Relaxed structures: P-6m2 ZrTe(10-10) on I-42d MgSiAs2(101)

10 cells of ZrTe(10-10) on 4 of MgSiAs2(101), with [1-211] along [010]; the film is strained by +0.1% and −1.9% in the plane and +1.0% along its normal. The learned potential PET-MAD placed the film on the substrate, for up to three pairs of terminations. DFT then relaxed up to 6 Å on each side of the interface, with the rest of the substrate held and the rest of the film rigid, and the same atoms of each slab alone.

The interface (80 As, 40 Mg, 40 Si, 40 Te and 40 Zr atoms), relaxed in r2SCAN+rVV10:
240
Lattice="11.8016 0 0 0 12.1927 0 0 0 51.84" pbc="T T F"
As 3.879 5.137 6.783
As 9.779 5.137 6.783
Mg 3.267 7.622 7.602
Mg 9.168 7.622 7.602
As 4.473 9.982 7.78
As 10.374 9.982 7.78
Mg 0.896 1.239 7.87
Mg 6.797 1.239 7.87
As 1.822 3.892 7.909
As 7.723 3.892 7.909
Si 5.691 5.374 8.433
Si 11.592 5.374 8.433
Si 2.836 11.668 8.372
Si 8.737 11.668 8.372
As 1.031 7.398 8.917
As 6.932 7.398 8.917
As 4.349 1.261 9.094
As 10.25 1.261 9.094
Si 5.776 9.337 9.679
Si 11.677 9.337 9.679
Si 3.106 3.167 9.823
Si 9.007 3.167 9.823
As 1.506 10.967 10.255
As 7.407 10.967 10.255
As 4.457 4.982 10.379
As 10.358 4.982 10.379
Mg 2.785 6.966 10.99
Mg 8.686 6.966 10.99
Mg 0.028 0.725 11.134
Mg 5.929 0.725 11.134
As 1.72 2.644 11.682
As 7.621 2.644 11.682
As 4.617 8.751 11.691
As 10.518 8.751 11.691
Mg 0 4.532 12.374
Mg 5.901 4.532 12.374
Mg 2.95 10.628 12.374
Mg 8.851 10.628 12.374
As 4.426 0.419 13.206
As 10.326 0.419 13.206
As 1.475 6.516 13.206
As 7.376 6.516 13.206
Si 2.95 2.197 13.665
Si 8.851 2.197 13.665
Si 0 8.294 13.665
Si 5.901 8.294 13.665
As 4.213 4.079 14.31
As 10.114 4.079 14.31
As 1.262 10.175 14.31
As 7.163 10.175 14.31
Si 2.95 5.96 14.956
Si 8.851 5.96 14.956
Si 0 12.056 14.956
Si 5.901 12.056 14.956
As 1.475 1.641 15.415
As 7.376 1.641 15.415
As 4.426 7.738 15.415
As 10.326 7.738 15.415
Mg 0 3.625 16.247
Mg 5.901 3.625 16.247
Mg 2.95 9.722 16.247
Mg 8.851 9.722 16.247
As 1.688 5.507 16.892
As 7.589 5.507 16.892
As 4.638 11.603 16.892
As 10.539 11.603 16.892
Mg 2.95 1.291 17.538
Mg 8.851 1.291 17.538
Mg 0 7.388 17.538
Mg 5.901 7.388 17.538
As 4.426 3.275 18.369
As 10.326 3.275 18.369
As 1.475 9.372 18.369
As 7.376 9.372 18.369
Si 2.95 5.053 18.829
Si 8.851 5.053 18.829
Si 0 11.15 18.829
Si 5.901 11.15 18.829
As 1.262 0.838 19.474
As 7.163 0.838 19.474
As 4.213 6.934 19.474
As 10.114 6.934 19.474
Si 0 2.719 20.12
Si 5.901 2.719 20.12
Si 2.95 8.815 20.12
Si 8.851 8.815 20.12
As 1.475 4.497 20.579
As 7.376 4.497 20.579
As 4.426 10.594 20.579
As 10.326 10.594 20.579
Mg 2.95 0.385 21.411
Mg 8.851 0.385 21.411
Mg 0 6.481 21.411
Mg 5.901 6.481 21.411
As 4.638 2.266 22.056
As 10.539 2.266 22.056
As 1.688 8.362 22.056
As 7.589 8.362 22.056
Mg 2.95 4.147 22.702
Mg 8.851 4.147 22.702
Mg 0 10.243 22.702
Mg 5.901 10.243 22.702
As 1.475 0.035 23.533
As 7.376 0.035 23.533
As 4.426 6.131 23.533
As 10.326 6.131 23.533
Si 0 1.813 23.992
Si 5.901 1.813 23.992
Si 2.95 7.909 23.992
Si 8.851 7.909 23.992
As 1.262 3.694 24.638
As 7.163 3.694 24.638
As 4.213 9.79 24.638
As 10.114 9.79 24.638
Si 0 5.575 25.283
Si 5.901 5.575 25.283
Si 2.95 11.671 25.283
Si 8.851 11.671 25.283
As 4.426 1.257 25.743
As 10.326 1.257 25.743
As 1.475 7.353 25.743
As 7.376 7.353 25.743
Mg 2.95 3.241 26.574
Mg 8.851 3.241 26.574
Mg 0 9.337 26.574
Mg 5.901 9.337 26.574
As 4.654 5.133 27.243
As 7.574 11.234 27.248
As 1.602 11.27 27.199
As 10.584 5.107 27.286
Mg 8.853 7.026 27.847
Mg 5.789 0.821 27.925
Mg 2.893 6.956 27.871
Mg 11.646 0.886 28.008
As 7.377 2.814 28.544
As 4.387 8.981 28.614
As 10.292 9.059 28.601
As 1.512 2.839 28.717
Si 6.08 4.676 29.062
Si 2.762 10.597 29.121
Si 8.761 10.721 29.233
Si 0.034 4.591 29.264
As 1.288 6.477 29.903
As 7.214 6.595 29.863
As 4.033 0.247 29.963
As 9.925 0.482 30.065
Si 3.121 2.412 30.367
Si 11.51 8.187 30.445
Si 8.656 2.55 30.474
Si 5.738 8.376 30.534
As 4.862 3.98 30.974
As 1.403 9.832 30.964
As 10.39 4.058 31.087
As 7.466 9.978 31.066
Mg 3.215 7.847 31.311
Mg 9.448 6.525 31.356
Mg 6.13 12.155 31.452
Mg 0.143 12.021 31.64
As 6.699 2.506 31.996
As 2.272 1.366 32.3
Te 9.023 1.328 34.091
Te 7.788 5.185 34.078
Te 11.313 6.281 34.142
Te 10.164 9.943 34.087
Te 5.411 0.071 34.226
Te 0.671 2.648 34.173
Te 4.174 3.917 34.236
Te 3.035 7.502 34.204
Te 6.596 8.696 34.193
Te 1.849 11.056 34.329
Zr 6.627 2.653 35.177
Zr 3.047 1.399 35.315
Zr 10.062 3.843 35.358
Zr 1.854 5.062 35.45
Zr 5.436 6.287 35.429
Zr 8.976 7.528 35.423
Zr 7.819 11.125 35.407
Zr 11.318 0.144 35.455
Zr 0.636 8.684 35.479
Zr 4.25 9.903 35.472
Te 7.184 0.831 37.497
Te 10.726 2.023 37.549
Te 6.03 4.411 37.521
Te 2.48 3.201 37.56
Te 9.56 5.657 37.56
Te 1.299 6.877 37.612
Te 4.842 8.097 37.607
Te 8.368 9.325 37.587
Te 0.097 10.54 37.62
Te 3.641 11.792 37.569
Zr 1.278 0.792 38.688
Zr 4.843 2.011 38.683
Zr 8.377 3.23 38.667
Zr 0.119 4.44 38.677
Zr 3.672 5.649 38.674
Zr 7.196 6.865 38.674
Zr 10.724 8.097 38.684
Zr 2.48 9.334 38.687
Zr 6.015 10.566 38.668
Zr 9.528 11.777 38.666
Te 5.421 0.179 40.878
Te 8.962 1.398 40.878
Te 0.701 2.618 40.878
Te 4.241 3.837 40.878
Te 7.782 5.056 40.878
Te 11.322 6.276 40.878
Te 3.061 7.495 40.878
Te 6.601 8.714 40.878
Te 10.142 9.933 40.878
Te 1.881 11.152 40.878
Zr 11.322 0.179 42.013
Zr 3.061 1.398 42.013
Zr 6.601 2.618 42.013
Zr 10.142 3.837 42.013
Zr 1.881 5.056 42.013
Zr 5.421 6.276 42.013
Zr 8.962 7.495 42.013
Zr 0.701 8.714 42.013
Zr 4.241 9.933 42.013
Zr 7.782 11.153 42.013
Te 7.189 0.787 44.223
Te 10.73 2.006 44.223
Te 2.469 3.225 44.223
Te 6.009 4.445 44.223
Te 9.55 5.664 44.223
Te 1.289 6.883 44.223
Te 4.829 8.102 44.223
Te 8.37 9.322 44.223
Te 0.108 10.541 44.223
Te 3.649 11.76 44.223
Zr 1.287 0.786 45.075
Zr 4.827 2.005 45.075
Zr 8.368 3.224 45.075
Zr 0.106 4.443 45.075
Zr 3.647 5.663 45.075
Zr 7.188 6.882 45.075
Zr 10.728 8.101 45.075
Zr 2.467 9.32 45.075
Zr 6.007 10.54 45.075
Zr 9.548 11.759 45.075

The strained slab of P-6m2 ZrTe(10-10) alone (40 Te and 40 Zr atoms), relaxed in r2SCAN+rVV10:
80
Lattice="11.8016 0 0 0 12.1927 0 0 0 24" pbc="T T F"
Te 7.186 0.869 6.556
Te 10.726 2.088 6.556
Te 2.465 3.308 6.556
Te 6.006 4.527 6.556
Te 9.546 5.746 6.556
Te 1.285 6.966 6.556
Te 4.826 8.184 6.556
Te 8.365 9.405 6.556
Te 0.105 10.623 6.556
Te 3.645 11.843 6.556
Zr 1.285 0.869 7.818
Zr 4.824 2.088 7.818
Zr 8.367 3.308 7.818
Zr 0.104 4.526 7.818
Zr 3.645 5.746 7.819
Zr 7.186 6.965 7.818
Zr 10.724 8.184 7.818
Zr 2.466 9.404 7.818
Zr 6.004 10.623 7.818
Zr 9.546 11.842 7.819
Te 5.417 0.26 9.978
Te 8.958 1.479 9.978
Te 0.696 2.698 9.978
Te 4.237 3.917 9.978
Te 7.777 5.137 9.978
Te 11.318 6.356 9.978
Te 3.057 7.575 9.978
Te 6.597 8.795 9.978
Te 10.138 10.014 9.978
Te 1.877 11.233 9.978
Zr 11.318 0.26 11.081
Zr 3.057 1.479 11.081
Zr 6.598 2.698 11.081
Zr 10.138 3.918 11.081
Zr 1.877 5.137 11.081
Zr 5.417 6.356 11.081
Zr 8.958 7.575 11.081
Zr 0.697 8.795 11.081
Zr 4.237 10.014 11.081
Zr 7.778 11.233 11.081
Te 7.188 0.869 13.288
Te 10.729 2.089 13.288
Te 2.467 3.308 13.288
Te 6.008 4.527 13.288
Te 9.549 5.747 13.288
Te 1.287 6.966 13.288
Te 4.828 8.185 13.288
Te 8.368 9.404 13.288
Te 0.107 10.624 13.288
Te 3.648 11.843 13.288
Zr 1.287 0.87 14.423
Zr 4.828 2.089 14.423
Zr 8.368 3.308 14.423
Zr 0.107 4.527 14.423
Zr 3.648 5.747 14.423
Zr 7.188 6.966 14.423
Zr 10.729 8.185 14.423
Zr 2.468 9.404 14.423
Zr 6.008 10.624 14.423
Zr 9.549 11.843 14.423
Te 5.416 0.258 16.633
Te 8.956 1.477 16.633
Te 0.695 2.696 16.633
Te 4.236 3.916 16.633
Te 7.776 5.135 16.633
Te 11.317 6.354 16.633
Te 3.055 7.573 16.633
Te 6.596 8.793 16.633
Te 10.136 10.012 16.633
Te 1.875 11.231 16.633
Zr 11.315 0.257 17.485
Zr 3.054 1.476 17.485
Zr 6.594 2.695 17.485
Zr 10.135 3.914 17.485
Zr 1.873 5.134 17.485
Zr 5.414 6.353 17.485
Zr 8.954 7.572 17.485
Zr 0.693 8.791 17.485
Zr 4.234 10.011 17.485
Zr 7.774 11.23 17.485

The interface (80 As, 40 Mg, 40 Si, 40 Te and 40 Zr atoms), relaxed in r2SCAN+rVV10:
240
Lattice="11.8016 0 0 0 12.1927 0 0 0 53.76" pbc="T T F"
As 1.973 11.892 7.395
As 7.874 11.892 7.395
Mg 0.703 9.879 8.235
Mg 6.604 9.879 8.235
Mg 0.472 1.369 8.67
Mg 6.373 1.369 8.67
As 1.628 3.747 8.977
As 7.529 3.747 8.977
As 4.248 9.484 9.168
As 10.149 9.484 9.168
Si 2.984 11.473 9.436
Si 8.884 11.473 9.436
As 1.258 7.453 9.931
As 7.159 7.453 9.931
Si 0.31 5.349 10.005
Si 6.211 5.349 10.005
As 4.251 1.155 10.196
As 10.152 1.155 10.196
Si 3 3.054 10.79
Si 8.901 3.054 10.79
Si 5.794 9.175 10.914
Si 11.695 9.175 10.914
As 4.375 4.934 11.305
As 10.276 4.934 11.305
As 1.496 10.916 11.272
As 7.397 10.916 11.272
Mg 2.864 6.967 12.009
Mg 8.765 6.967 12.009
Mg 0.037 0.71 12.155
Mg 5.937 0.71 12.155
As 1.713 2.647 12.747
As 7.613 2.647 12.747
As 4.6 8.711 12.844
As 10.501 8.711 12.844
Mg 0 4.532 13.42
Mg 5.901 4.532 13.42
Mg 2.95 10.628 13.42
Mg 8.851 10.628 13.42
As 4.426 0.419 14.251
As 10.326 0.419 14.251
As 1.475 6.516 14.251
As 7.376 6.516 14.251
Si 2.95 2.197 14.71
Si 8.851 2.197 14.71
Si 0 8.294 14.71
Si 5.901 8.294 14.71
As 4.213 4.079 15.356
As 10.114 4.079 15.356
As 1.262 10.175 15.356
As 7.163 10.175 15.356
Si 2.95 5.96 16.001
Si 8.851 5.96 16.001
Si 0 12.056 16.001
Si 5.901 12.056 16.001
As 1.475 1.641 16.461
As 7.376 1.641 16.461
As 4.426 7.738 16.461
As 10.326 7.738 16.461
Mg 0 3.625 17.292
Mg 5.901 3.625 17.292
Mg 2.95 9.722 17.292
Mg 8.851 9.722 17.292
As 1.688 5.507 17.938
As 7.589 5.507 17.938
As 4.638 11.603 17.938
As 10.539 11.603 17.938
Mg 2.95 1.291 18.583
Mg 8.851 1.291 18.583
Mg 0 7.388 18.583
Mg 5.901 7.388 18.583
As 4.426 3.275 19.415
As 10.326 3.275 19.415
As 1.475 9.372 19.415
As 7.376 9.372 19.415
Si 2.95 5.053 19.874
Si 8.851 5.053 19.874
Si 0 11.15 19.874
Si 5.901 11.15 19.874
As 1.262 0.838 20.52
As 7.163 0.838 20.52
As 4.213 6.934 20.52
As 10.114 6.934 20.52
Si 0 2.719 21.165
Si 5.901 2.719 21.165
Si 2.95 8.815 21.165
Si 8.851 8.815 21.165
As 1.475 4.497 21.625
As 7.376 4.497 21.625
As 4.426 10.594 21.625
As 10.326 10.594 21.625
Mg 2.95 0.385 22.456
Mg 8.851 0.385 22.456
Mg 0 6.481 22.456
Mg 5.901 6.481 22.456
As 4.638 2.266 23.102
As 10.539 2.266 23.102
As 1.688 8.362 23.102
As 7.589 8.362 23.102
Mg 2.95 4.147 23.747
Mg 8.851 4.147 23.747
Mg 0 10.243 23.747
Mg 5.901 10.243 23.747
As 1.475 0.035 24.579
As 7.376 0.035 24.579
As 4.426 6.131 24.579
As 10.326 6.131 24.579
Si 0 1.813 25.038
Si 5.901 1.813 25.038
Si 2.95 7.909 25.038
Si 8.851 7.909 25.038
As 1.262 3.694 25.683
As 7.163 3.694 25.683
As 4.213 9.79 25.683
As 10.114 9.79 25.683
Si 0 5.575 26.329
Si 5.901 5.575 26.329
Si 2.95 11.671 26.329
Si 8.851 11.671 26.329
As 4.426 1.257 26.788
As 10.326 1.257 26.788
As 1.475 7.353 26.788
As 7.376 7.353 26.788
Mg 2.95 3.241 27.62
Mg 8.851 3.241 27.62
Mg 0 9.337 27.62
Mg 5.901 9.337 27.62
As 7.578 11.245 28.217
As 1.648 11.259 28.181
As 4.646 5.129 28.29
As 10.518 5.15 28.262
Mg 2.94 6.997 28.917
Mg 8.83 7.034 28.938
Mg 5.864 0.827 28.994
Mg 11.695 0.774 29.055
As 1.328 2.884 29.713
As 4.387 9.003 29.716
As 10.311 9.016 29.739
As 7.271 2.909 29.758
Si 2.87 10.816 30.092
Si 11.762 4.774 30.218
Si 8.783 10.793 30.159
Si 5.854 4.758 30.284
As 1.267 6.614 30.871
As 4.196 0.408 31.011
Si 3.153 2.484 31.005
As 7.189 6.584 30.956
As 10.085 0.36 31.15
Si 9.087 2.452 31.07
Si 5.99 8.574 31.434
Si 0.031 8.568 31.523
As 1.234 10.594 31.74
As 7.146 10.574 31.816
As 4.508 4.006 32.102
As 10.504 3.99 32.057
Mg 9.16 6.178 32.631
Mg 2.904 6.031 32.788
As 4.271 8.333 33.013
Mg 3.475 10.84 32.983
Mg 9.411 10.586 33.159
As 10.499 8.255 33.391
Te 1.407 6.856 35.341
Te 7.187 0.851 35.397
Te 10.714 2.085 35.417
Te 2.505 3.269 35.395
Te 6.033 4.55 35.445
Te 0.096 10.734 35.405
Te 9.526 5.66 35.503
Te 4.848 8.192 35.63
Te 8.294 9.442 35.579
Te 3.642 11.833 35.554
Zr 10.793 8.188 36.487
Zr 1.249 0.895 36.728
Zr 4.873 2.112 36.725
Zr 8.345 3.26 36.728
Zr 0.144 4.477 36.675
Zr 2.374 9.373 36.722
Zr 9.552 11.865 36.714
Zr 3.674 5.668 36.751
Zr 7.231 6.931 36.763
Zr 6.025 10.676 36.8
Te 11.33 6.371 38.788
Te 10.161 9.979 38.816
Te 5.422 0.28 38.913
Te 8.972 1.477 38.888
Te 0.698 2.697 38.878
Te 4.245 3.893 38.906
Te 7.788 5.115 38.895
Te 3.066 7.562 38.868
Te 6.61 8.781 38.903
Te 1.879 11.227 38.87
Zr 11.321 0.241 39.972
Zr 3.047 1.468 39.987
Zr 6.615 2.693 39.99
Zr 10.164 3.93 39.973
Zr 1.872 5.134 39.965
Zr 5.424 6.342 39.981
Zr 8.977 7.563 39.966
Zr 0.712 8.785 39.958
Zr 4.242 10.011 39.977
Zr 7.802 11.221 39.97
Te 7.198 0.862 42.178
Te 10.738 2.081 42.178
Te 2.477 3.3 42.178
Te 6.018 4.519 42.178
Te 9.558 5.739 42.178
Te 1.297 6.958 42.178
Te 4.838 8.177 42.178
Te 8.378 9.396 42.178
Te 0.117 10.616 42.178
Te 3.657 11.835 42.178
Zr 1.297 0.862 43.313
Zr 4.838 2.081 43.313
Zr 8.378 3.3 43.313
Zr 0.117 4.52 43.313
Zr 3.657 5.739 43.313
Zr 7.198 6.958 43.313
Zr 10.738 8.177 43.313
Zr 2.477 9.397 43.313
Zr 6.018 10.616 43.313
Zr 9.558 11.835 43.313
Te 5.426 0.25 45.522
Te 8.966 1.469 45.522
Te 0.705 2.689 45.522
Te 4.245 3.908 45.522
Te 7.786 5.127 45.522
Te 11.326 6.346 45.522
Te 3.065 7.566 45.522
Te 6.606 8.785 45.522
Te 10.146 10.004 45.522
Te 1.885 11.223 45.522
Zr 11.324 0.249 46.374
Zr 3.063 1.468 46.374
Zr 6.604 2.687 46.374
Zr 10.144 3.906 46.374
Zr 1.883 5.126 46.374
Zr 5.424 6.345 46.374
Zr 8.964 7.564 46.374
Zr 0.703 8.784 46.374
Zr 4.243 10.003 46.374
Zr 7.784 11.222 46.374
